Relaxed point defects in Y2TeSe2 (Pnma)

Each is one defect in a periodic cell, named by the atoms that it adds and removes. Nearby atoms may have rearranged, and its site needn't be the most stable one. Unless it was free, the lattice is the bulk crystal's, which may come from another functional.

Y in place of one Se atom (Se23Te12Y25, charge +5), loosely relaxed in r2SCAN+rVV10:
60
Lattice="-11.2741 0 0 0 0 -11.3449 0 -12.3798 0" pbc="T T T"
Se -7.578 -11.215 -10.829
Se -4.261 -9.38 -10.761
Se -4.346 -1.005 -10.797
Se -4.299 -5.165 -10.676
Te -0.247 -9.5 -9.875
Te -0.445 -5.222 -9.941
Te -0.413 -0.966 -9.919
Se -8.677 -7.252 -9.407
Y -5.659 -7.248 -9.369
Se -8.726 -3.106 -9.328
Y -5.806 -3.105 -9.329
Y -5.336 -11.446 -9.15
Y -8.685 -9.783 -8.67
Se -3.046 -7.361 -7.988
Se -3.068 -3.045 -8.012
Se -3.028 -11.328 -7.781
Y -0.051 -3.124 -7.788
Y -0.178 -7.228 -7.74
Y -0.36 -11.514 -7.509
Te -6.246 -5.22 -7.174
Te -6.228 -9.344 -7.072
Te -6.326 -1.003 -7.127
Se -9.902 -5.227 -6.377
Se -9.983 -9.428 -6.262
Se -9.887 -1.014 -6.315
Y -3.348 -5.171 -6.039
Y -3.408 -1.112 -5.838
Y -3.326 -9.287 -5.74
Y -7.928 -3.161 -5.453
Y -7.911 -7.155 -5.38
Y -7.917 -11.485 -5.196
Se -1.348 -3.125 -5.173
Se -1.347 -7.243 -5.116
Se -1.445 -11.408 -4.921
Te -5.042 -7.19 -4.301
Te -5.068 -3.182 -4.329
Te -5.091 -11.37 -4.126
Y -11.232 -5.148 -3.774
Y -11.236 -1.112 -3.686
Y -0.042 -9.309 -3.635
Se -8.16 -9.288 -3.376
Se -8.257 -5.158 -3.391
Se -8.184 -1.105 -3.258
Se -2.538 -9.247 -2.209
Se -2.536 -1.153 -2.211
Y -5.356 -9.178 -2.087
Se -2.554 -5.175 -2.129
Y -5.388 -1.202 -2.134
Y -5.371 -5.156 -2.048
Te -10.738 -11.409 -1.564
Te -10.92 -7.114 -1.533
Te -10.856 -3.171 -1.509
Y -8.968 -9.053 -0.658
Se -6.819 -7.185 -0.706
Se -6.851 -3.14 -0.68
Y -2.253 -11.415 -0.266
Y -9.005 -1.26 -0.177
Y -8.92 -5.114 -0.13
Y -2.312 -7.207 -0.034
Y -2.292 -3.13 -0.003

Y in place of one Se atom (Se23Te12Y25, charge +4, atomic moments summing to 0.7 μB), loosely relaxed in r2SCAN+rVV10:
60
Lattice="-11.2741 0 0 0 0 -11.3449 0 -12.3798 0" pbc="T T T"
Y -8.935 -5.158 -11.316
Se -7.452 -11.351 -11.079
Se -4.259 -9.319 -10.786
Se -4.264 -0.995 -10.786
Se -4.301 -5.159 -10.684
Te -0.319 -9.473 -9.906
Te -0.465 -5.167 -9.916
Te -0.335 -0.867 -9.912
Se -8.711 -7.328 -9.311
Y -5.77 -7.258 -9.346
Y -5.769 -3.062 -9.345
Se -8.716 -2.994 -9.315
Y -5.323 -11.348 -9.234
Y -8.599 -11.325 -8.43
Se -3.065 -7.34 -7.978
Se -3.072 -2.984 -7.984
Y -0.06 -7.272 -7.805
Y -0.056 -3.05 -7.806
Se -3.09 -11.35 -7.743
Y -0.426 -11.353 -7.473
Te -6.212 -5.16 -7.19
Te -6.367 -9.385 -7.144
Te -6.369 -0.923 -7.149
Se -9.909 -5.162 -6.417
Se -9.878 -0.863 -6.356
Se -9.884 -9.455 -6.346
Y -3.321 -5.16 -6.039
Y -3.401 -9.254 -5.784
Y -3.405 -1.071 -5.795
Y -7.931 -7.163 -5.508
Y -7.925 -3.155 -5.501
Se -1.302 -7.243 -5.177
Se -1.3 -3.083 -5.182
Y -7.959 -11.346 -4.957
Se -1.488 -11.354 -4.875
Te -5.08 -7.169 -4.337
Te -5.077 -3.143 -4.33
Te -5.109 -11.356 -4.077
Y -11.19 -5.166 -3.798
Y -11.257 -9.258 -3.667
Y -11.259 -1.072 -3.674
Se -8.229 -5.16 -3.481
Se -8.194 -9.15 -3.273
Se -8.197 -1.172 -3.277
Se -2.539 -9.19 -2.231
Se -2.562 -5.169 -2.162
Se -2.538 -1.146 -2.229
Y -5.396 -9.135 -2.084
Y -5.393 -5.157 -2.057
Y -5.403 -1.18 -2.08
Te -10.703 -11.358 -1.598
Te -10.868 -7.101 -1.521
Te -10.86 -3.219 -1.531
Se -6.861 -7.157 -0.674
Se -6.855 -3.164 -0.673
Y -2.218 -11.353 -0.311
Y -9.01 -9.033 -0.318
Y -9.014 -1.291 -0.312
Y -2.289 -7.19 -0.045
Y -2.279 -3.124 -0.038

Y in place of one Te atom (Se24Te11Y25, charge +1), loosely relaxed in r2SCAN+rVV10:
60
Lattice="-11.2741 0 0 0 0 -11.3449 0 -12.3798 0" pbc="T T T"
Y -8.984 -5.165 -11.196
Y -8.992 -9.146 -10.87
Y -8.986 -1.181 -10.876
Se -4.267 -9.295 -10.671
Se -4.284 -5.157 -10.719
Se -4.264 -1.028 -10.669
Te -0.585 -0.978 -9.953
Te -0.588 -9.339 -9.941
Te -0.557 -5.153 -9.92
Y -5.717 -7.205 -9.322
Y -5.728 -3.127 -9.324
Y -5.644 -11.36 -9.167
Se -8.702 -11.354 -9.003
Se -8.698 -7.13 -8.989
Se -8.699 -3.198 -8.991
Se -3.12 -7.234 -7.797
Se -3.13 -3.075 -7.791
Se -3.143 -11.346 -7.742
Y -0.304 -11.346 -7.658
Y -0.28 -7.227 -7.709
Y -0.29 -3.087 -7.711
Te -6.163 -9.231 -7.105
Te -6.105 -5.159 -7.12
Te -6.162 -1.091 -7.104
Se -10.111 -9.278 -6.356
Se -10.116 -1.043 -6.362
Se -10.128 -5.153 -6.322
Y -8.071 -11.349 -6.05
Y -8.051 -7.106 -5.809
Y -8.048 -3.196 -5.81
Y -3.401 -9.266 -5.662
Y -3.351 -5.159 -5.661
Y -3.406 -1.051 -5.664
Se -1.432 -11.353 -4.954
Se -1.373 -7.213 -4.991
Se -1.368 -3.114 -4.994
Te -5.21 -7.213 -4.227
Te -5.205 -3.102 -4.22
Te -5.364 -11.353 -4.143
Y -0.009 -9.269 -3.66
Se -8.277 -9.063 -3.746
Se -8.298 -1.242 -3.745
Y -0.011 -1.067 -3.667
Y -11.128 -5.174 -3.583
Se -8.231 -5.159 -3.604
Y -8.458 -11.337 -2.53
Se -2.553 -9.328 -2.209
Se -2.588 -5.162 -2.233
Se -2.546 -0.988 -2.203
Y -5.387 -9.193 -1.966
Y -5.54 -5.158 -2.01
Y -5.384 -1.118 -1.963
Te -10.683 -7.296 -1.409
Te -10.69 -3.042 -1.407
Se -6.997 -7.249 -0.604
Se -6.998 -3.068 -0.61
Se -6.909 -11.351 -0.408
Y -2.333 -11.351 -0.128
Y -2.281 -7.198 -0.149
Y -2.284 -3.125 -0.147

Y in place of one Te atom (Se24Te11Y25, charge +3), loosely relaxed in r2SCAN+rVV10:
60
Lattice="-11.2741 0 0 0 0 -11.3449 0 -12.3798 0" pbc="T T T"
Y -8.99 -5.154 -11.2
Se -4.267 -9.316 -10.731
Y -8.955 -9.083 -10.697
Se -4.283 -5.16 -10.745
Y -8.961 -1.224 -10.706
Se -4.27 -1.011 -10.726
Te -0.58 -9.338 -9.952
Te -0.559 -5.161 -9.954
Te -0.59 -0.99 -9.947
Y -5.652 -7.2 -9.317
Y -5.665 -3.13 -9.322
Y -5.584 -11.355 -9.192
Se -8.707 -11.346 -8.952
Se -8.684 -3.273 -8.95
Se -8.683 -7.039 -8.939
Se -3.106 -11.348 -7.782
Se -3.1 -7.233 -7.823
Se -3.109 -3.086 -7.813
Y -0.241 -11.356 -7.668
Y -0.248 -7.213 -7.714
Y -0.261 -3.109 -7.709
Te -6.181 -9.236 -7.137
Te -6.125 -5.157 -7.118
Te -6.175 -1.082 -7.132
Se -10.092 -9.255 -6.343
Se -10.107 -5.156 -6.282
Se -10.088 -1.071 -6.34
Y -8.029 -11.351 -5.929
Y -8.032 -7.132 -5.751
Y -3.4 -9.272 -5.724
Y -3.38 -5.158 -5.694
Y -8.031 -3.179 -5.744
Y -3.401 -1.046 -5.718
Se -1.407 -11.347 -5.005
Se -1.394 -7.177 -5.012
Se -1.381 -3.147 -5.01
Te -5.253 -11.349 -4.237
Te -5.226 -7.235 -4.22
Te -5.221 -3.093 -4.218
Se -8.245 -9.254 -3.716
Y -0.084 -9.23 -3.706
Se -8.244 -1.058 -3.701
Y -0.097 -1.076 -3.699
Y -11.135 -5.16 -3.564
Se -8.224 -5.162 -3.571
Y -8.884 -11.343 -2.282
Se -2.582 -9.309 -2.246
Se -2.57 -5.164 -2.246
Se -2.595 -1.018 -2.248
Y -5.462 -9.258 -2.017
Y -5.561 -5.159 -2.025
Y -5.472 -1.058 -2.016
Te -10.648 -7.347 -1.408
Te -10.651 -2.977 -1.41
Se -6.978 -7.263 -0.584
Se -6.982 -3.063 -0.592
Se -6.972 -11.352 -0.429
Y -2.272 -11.353 -0.222
Y -2.266 -7.218 -0.208
Y -2.268 -3.11 -0.206

Y in place of one Te atom (Se24Te11Y25, charge +5), relaxed in r2SCAN+rVV10:
60
Lattice="-11.2741 0 0 0 0 -11.3449 0 -12.3798 0" pbc="T T T"
Y -8.93 -5.157 -11.266
Se -4.249 -5.157 -10.756
Se -4.302 -9.314 -10.731
Se -4.309 -1.002 -10.733
Y -8.827 -9.034 -10.592
Y -8.841 -1.282 -10.629
Te -0.499 -9.39 -10.017
Te -0.506 -5.162 -10.015
Te -0.507 -0.933 -10.021
Y -5.624 -7.172 -9.325
Y -5.632 -3.146 -9.326
Y -5.6 -11.353 -9.166
Se -8.65 -11.362 -8.927
Se -8.661 -6.952 -8.936
Se -8.664 -3.337 -8.946
Se -3.064 -7.252 -7.9
Se -3.066 -3.062 -7.897
Se -3.042 -11.349 -7.805
Y -0.206 -7.188 -7.765
Y -0.212 -3.125 -7.767
Y -0.175 -11.352 -7.669
Te -6.188 -9.219 -7.141
Te -6.129 -5.151 -7.111
Te -6.177 -1.096 -7.13
Se -10.036 -9.211 -6.401
Se -10.034 -1.113 -6.389
Se -10.085 -5.153 -6.258
Y -8.007 -11.351 -5.889
Y -3.397 -9.275 -5.784
Y -3.406 -5.156 -5.797
Y -3.395 -1.045 -5.773
Y -8.003 -7.123 -5.715
Y -8.002 -3.184 -5.706
Se -1.423 -7.111 -5.078
Se -1.419 -3.205 -5.077
Se -1.29 -11.347 -4.968
Te -5.206 -11.346 -4.263
Te -5.18 -7.248 -4.222
Te -5.182 -3.075 -4.212
Y -0.094 -9.061 -3.858
Y -0.097 -1.254 -3.841
Se -8.301 -9.34 -3.666
Se -8.322 -0.952 -3.631
Y -11.122 -5.166 -3.543
Se -8.209 -5.162 -3.521
Y -9.101 -11.313 -2.161
Se -2.482 -9.371 -2.217
Se -2.509 -5.167 -2.226
Se -2.496 -0.955 -2.221
Y -5.44 -9.271 -2.036
Y -5.513 -5.159 -2.028
Y -5.452 -1.032 -2.038
Te -10.608 -7.427 -1.422
Te -10.618 -2.914 -1.429
Se -6.943 -7.268 -0.6
Se -6.944 -3.059 -0.605
Se -7.042 -11.339 -0.496
Y -2.237 -7.23 -0.197
Y -2.243 -3.095 -0.201
Y -2.403 -11.349 -0.096

Y in place of one Te atom (Se24Te11Y25, charge +4, atomic moments summing to 0.5 μB), loosely relaxed in r2SCAN+rVV10:
60
Lattice="-11.2741 0 0 0 0 -11.3449 0 -12.3798 0" pbc="T T T"
Y -8.976 -5.156 -11.218
Se -4.298 -9.307 -10.718
Se -4.273 -5.16 -10.749
Se -4.301 -1.015 -10.718
Y -8.895 -9.052 -10.631
Y -8.897 -1.265 -10.641
Te -0.55 -9.368 -9.99
Te -0.547 -5.16 -9.976
Te -0.553 -0.959 -9.993
Y -5.646 -7.183 -9.314
Y -5.653 -3.143 -9.314
Y -5.608 -11.355 -9.179
Se -8.702 -11.352 -8.933
Se -8.683 -6.994 -8.923
Se -8.685 -3.314 -8.927
Se -3.101 -11.35 -7.808
Se -3.093 -7.239 -7.844
Se -3.098 -3.079 -7.839
Y -0.241 -11.352 -7.67
Y -0.25 -7.205 -7.728
Y -0.258 -3.112 -7.727
Te -6.194 -9.23 -7.139
Te -6.123 -5.157 -7.104
Te -6.186 -1.089 -7.131
Se -10.088 -9.246 -6.364
Se -10.085 -1.079 -6.363
Se -10.117 -5.157 -6.271
Y -8.035 -11.35 -5.936
Y -3.412 -9.275 -5.747
Y -8.031 -7.131 -5.74
Y -3.384 -5.157 -5.711
Y -8.03 -3.184 -5.735
Y -3.412 -1.045 -5.739
Se -1.406 -11.347 -5.012
Se -1.405 -7.167 -5.022
Se -1.399 -3.154 -5.023
Te -5.261 -11.349 -4.242
Te -5.213 -7.24 -4.214
Te -5.213 -3.085 -4.212
Y -0.094 -9.201 -3.762
Y -0.097 -1.115 -3.759
Se -8.276 -9.269 -3.7
Se -8.277 -1.045 -3.69
Y -11.136 -5.162 -3.554
Se -8.228 -5.164 -3.555
Y -8.927 -11.342 -2.269
Se -2.554 -9.355 -2.219
Se -2.553 -5.166 -2.239
Se -2.56 -0.975 -2.224
Y -5.458 -9.261 -2.018
Y -5.555 -5.158 -2.024
Y -5.464 -1.051 -2.019
Te -10.632 -7.39 -1.41
Te -10.64 -2.931 -1.412
Se -6.976 -7.262 -0.584
Se -6.975 -3.065 -0.586
Se -7.013 -11.351 -0.432
Y -2.258 -7.224 -0.203
Y -2.262 -3.102 -0.206
Y -2.375 -11.352 -0.136
